Relaxed surfaces of Cu4O3 (I41/amd)

Miller indices refer to the conventional cell with roughly a = 5.8 Å, c = 9.9 Å. A slab's termination, or an adsorbate's site, needn't be the most stable one. Unless it was free, the lattice is the bulk crystal's, which may come from another functional.

A (112) slab with O added as an adsorbate (32 Cu and 25 O atoms, net moment 2 μB), relaxed in r2SCAN with the first 32 atoms held:
57
Lattice="6.417 0 0 0 8.1704 0 0 0 26.9387" pbc="T T F"
O 1.85 1.395 6.035
Cu 0.269 2.242 6.025
O 5.092 3.106 5.95
Cu 3.503 2.222 6.157
Cu 5.455 4.099 7.42
O 0.628 7.21 7.423
Cu 2.19 0.106 7.461
O 3.927 0.929 7.549
Cu 5.56 0.035 7.631
Cu 1.465 3.52 7.594
O 5.659 5.122 8.923
Cu 0.928 6.132 8.95
Cu 4.17 6.174 9.028
O 2.619 7.132 9.043
Cu 4.186 2.028 9.114
O 2.512 3.045 9.076
O 5.868 1.046 9.313
Cu 1.067 1.918 9.411
Cu 6.069 4.105 10.582
O 1.242 5.15 10.583
Cu 2.826 8.147 10.566
O 4.459 3.102 10.667
Cu 2.843 4.109 10.671
Cu 5.991 8.115 10.745
O 3.078 0.983 12.093
Cu 1.547 1.986 12.133
Cu 4.735 2.045 12.235
O 0.038 3.011 12.208
Cu 1.514 6.13 12.204
O 6.211 7.096 12.23
O 3.171 5.069 12.346
Cu 4.702 6.071 12.306
Cu 0.293 3.985 13.715
Cu 3.437 8.134 13.734
O 5.001 1.051 13.838
Cu 3.373 4.034 13.842
O 1.798 7.168 13.794
Cu 0.17 8.168 13.889
O 0.462 5.063 15.157
Cu 2.13 6.038 15.314
Cu 5.358 6.039 15.253
O 3.848 7.016 15.324
O 3.606 3.08 15.368
O 0.498 1.019 15.54
Cu 5.285 2.061 15.47
Cu 2.04 2.103 15.562
Cu 3.409 0.094 16.583
Cu 0.664 4.128 16.894
O 2.306 5 16.934
O 5.595 3.119 17.014
Cu 4.029 4.168 17.003
Cu 0.882 0.156 17.206
O 2.416 1.376 17.333
O 4.384 5.507 18.341
Cu 2.727 6.308 18.316
Cu 5.951 6.346 18.284
O 1.114 7.141 18.575

A (112) slab with O added as an adsorbate (32 Cu and 25 O atoms, net moment 2 μB), relaxed in r2SCAN with the first 32 atoms held:
57
Lattice="6.417 0 0 0 8.1704 0 0 0 26.9387" pbc="T T F"
O 1.85 1.395 6.035
Cu 0.269 2.242 6.025
O 5.092 3.106 5.95
Cu 3.503 2.222 6.157
Cu 5.455 4.099 7.42
O 0.628 7.21 7.423
Cu 2.19 0.106 7.461
O 3.927 0.929 7.549
Cu 5.56 0.035 7.631
Cu 1.465 3.52 7.594
O 5.659 5.122 8.923
Cu 0.928 6.132 8.95
Cu 4.17 6.174 9.028
O 2.619 7.132 9.043
Cu 4.186 2.028 9.114
O 2.512 3.045 9.076
O 5.868 1.046 9.313
Cu 1.067 1.918 9.411
Cu 6.069 4.105 10.582
O 1.242 5.15 10.583
Cu 2.826 8.147 10.566
O 4.459 3.102 10.667
Cu 2.843 4.109 10.671
Cu 5.991 8.115 10.745
O 3.078 0.983 12.093
Cu 1.547 1.986 12.133
Cu 4.735 2.045 12.235
O 0.038 3.011 12.208
Cu 1.514 6.13 12.204
O 6.211 7.096 12.23
O 3.171 5.069 12.346
Cu 4.702 6.071 12.306
Cu 0.239 4.037 13.708
Cu 3.415 8.166 13.731
O 5.016 1.042 13.832
O 1.797 7.15 13.788
Cu 3.389 4.031 13.851
Cu 0.188 8.162 13.855
O 0.394 5.111 15.179
Cu 5.28 6.105 15.228
O 3.778 7.143 15.319
Cu 2.088 2.011 15.43
O 3.608 3.011 15.368
Cu 2.088 6.084 15.366
O 0.582 0.991 15.508
Cu 5.315 2.005 15.465
Cu 0.682 4.056 16.824
Cu 4.035 4.083 16.943
O 5.608 3.066 16.994
O 2.306 4.942 16.977
Cu 3.93 8.004 16.95
Cu 0.87 8.076 16.95
O 4.4 5.35 18.269
Cu 2.791 6.257 18.282
O 1.052 6.99 18.374
Cu 5.637 6.805 18.515
O 3.939 7.71 18.751

A (112) slab with O added as an adsorbate (32 Cu and 25 O atoms), relaxed in r2SCAN with the first 32 atoms held:
57
Lattice="6.417 0 0 0 8.1704 0 0 0 26.9387" pbc="T T F"
O 1.85 1.395 6.035
Cu 0.269 2.242 6.025
O 5.092 3.106 5.95
Cu 3.503 2.222 6.157
Cu 5.455 4.099 7.42
O 0.628 7.21 7.423
Cu 2.19 0.106 7.461
O 3.927 0.929 7.549
Cu 5.56 0.035 7.631
Cu 1.465 3.52 7.594
O 5.659 5.122 8.923
Cu 0.928 6.132 8.95
Cu 4.17 6.174 9.028
O 2.619 7.132 9.043
Cu 4.186 2.028 9.114
O 2.512 3.045 9.076
O 5.868 1.046 9.313
Cu 1.067 1.918 9.411
Cu 6.069 4.105 10.582
O 1.242 5.15 10.583
Cu 2.826 8.147 10.566
O 4.459 3.102 10.667
Cu 2.843 4.109 10.671
Cu 5.991 8.115 10.745
O 3.078 0.983 12.093
Cu 1.547 1.986 12.133
Cu 4.735 2.045 12.235
O 0.038 3.011 12.208
Cu 1.514 6.13 12.204
O 6.211 7.096 12.23
O 3.171 5.069 12.346
Cu 4.702 6.071 12.306
Cu 0.308 3.983 13.718
Cu 3.415 0 13.752
O 5.013 1.042 13.841
Cu 3.336 3.995 13.816
O 1.786 7.16 13.803
Cu 0.167 8.148 13.894
O 0.493 5.003 15.202
Cu 5.34 5.95 15.157
O 3.531 2.946 15.297
Cu 2.127 6.023 15.313
O 3.839 7.003 15.252
Cu 1.999 1.983 15.405
Cu 5.286 2.065 15.46
O 0.499 0.97 15.586
Cu 3.947 4.098 16.873
O 5.507 3.177 16.99
O 2.383 5.043 17.006
Cu 0.563 4.287 17.093
Cu 3.963 7.201 17.055
Cu 0.679 0.157 17.214
Cu 1.99 6.225 18.568
O 0.485 5.186 18.775
Cu 5.61 6.574 18.823
O 3.779 6.863 18.808
O 0.786 7.66 18.863

A (112) slab (32 Cu and 24 O atoms), relaxed in r2SCAN with the first 32 atoms held:
56
Lattice="6.417 0 0 0 8.1704 0 0 0 26.9387" pbc="T T F"
O 1.85 1.395 6.035
Cu 0.269 2.242 6.025
O 5.092 3.106 5.95
Cu 3.503 2.222 6.157
Cu 5.455 4.099 7.42
O 0.628 7.21 7.423
Cu 2.19 0.106 7.461
O 3.927 0.929 7.549
Cu 5.56 0.035 7.631
Cu 1.465 3.52 7.594
O 5.659 5.122 8.923
Cu 0.928 6.132 8.95
Cu 4.17 6.174 9.028
O 2.619 7.132 9.043
Cu 4.186 2.028 9.114
O 2.512 3.045 9.076
O 5.868 1.046 9.313
Cu 1.067 1.918 9.411
Cu 6.069 4.105 10.582
O 1.242 5.15 10.583
Cu 2.826 8.147 10.566
O 4.459 3.102 10.667
Cu 2.843 4.109 10.671
Cu 5.991 8.115 10.745
O 3.078 0.983 12.093
Cu 1.547 1.986 12.133
Cu 4.735 2.045 12.235
O 0.038 3.011 12.208
Cu 1.514 6.13 12.204
O 6.211 7.096 12.23
O 3.171 5.069 12.346
Cu 4.702 6.071 12.306
Cu 0.239 4.041 13.689
Cu 3.433 8.16 13.744
O 5.013 1.059 13.847
O 1.801 7.18 13.774
Cu 0.184 0.008 13.866
Cu 3.367 4.025 13.85
O 0.406 5.115 15.136
Cu 2.099 6.063 15.302
Cu 5.314 6.113 15.285
O 3.599 3.044 15.388
O 3.798 7.088 15.351
O 0.548 1.047 15.525
Cu 2.085 2.037 15.484
Cu 5.295 2.06 15.481
Cu 3.254 0.146 16.645
Cu 0.635 4.137 16.854
O 2.287 4.988 16.897
Cu 0.869 0.057 17.029
O 5.576 3.116 17.026
Cu 4.015 4.182 16.987
Cu 5.907 6.335 18.244
Cu 2.702 6.333 18.258
O 4.336 5.496 18.356
O 1.085 7.175 18.468

A (112) slab with OH added as an adsorbate (32 Cu, 1 H and 25 O atoms, net moment 1 μB), relaxed in r2SCAN with the first 32 atoms held:
58
Lattice="6.417 0 0 0 8.1704 0 0 0 26.9387" pbc="T T F"
O 1.85 1.395 6.035
Cu 0.269 2.242 6.025
O 5.092 3.106 5.95
Cu 3.503 2.222 6.157
Cu 5.455 4.099 7.42
O 0.628 7.21 7.423
Cu 2.19 0.106 7.461
O 3.927 0.929 7.549
Cu 5.56 0.035 7.631
Cu 1.465 3.52 7.594
O 5.659 5.122 8.923
Cu 0.928 6.132 8.95
Cu 4.17 6.174 9.028
O 2.619 7.132 9.043
Cu 4.186 2.028 9.114
O 2.512 3.045 9.076
O 5.868 1.046 9.313
Cu 1.067 1.918 9.411
Cu 6.069 4.105 10.582
O 1.242 5.15 10.583
Cu 2.826 8.147 10.566
O 4.459 3.102 10.667
Cu 2.843 4.109 10.671
Cu 5.991 8.115 10.745
O 3.078 0.983 12.093
Cu 1.547 1.986 12.133
Cu 4.735 2.045 12.235
O 0.038 3.011 12.208
Cu 1.514 6.13 12.204
O 6.211 7.096 12.23
O 3.171 5.069 12.346
Cu 4.702 6.071 12.306
Cu 0.246 4.047 13.687
Cu 3.416 0.003 13.753
O 5.007 1.052 13.836
O 1.803 7.164 13.789
Cu 0.184 0 13.855
Cu 3.37 4.047 13.863
O 0.4 5.117 15.137
Cu 5.303 6.13 15.241
O 3.57 3.024 15.385
Cu 2.088 6.082 15.355
O 3.787 7.139 15.359
O 0.545 1.005 15.514
Cu 2.041 2.033 15.455
Cu 5.288 2.021 15.466
Cu 0.639 4.075 16.851
Cu 3.954 4.058 16.948
O 2.289 4.931 16.948
Cu 0.727 8.047 16.94
O 5.537 3.099 17
Cu 3.981 7.909 17.015
Cu 5.87 6.044 18.237
Cu 2.718 6.245 18.341
O 4.307 5.182 18.365
O 0.984 6.976 18.363
O 3.685 7.895 18.85
H 3.05 0.38 19.162
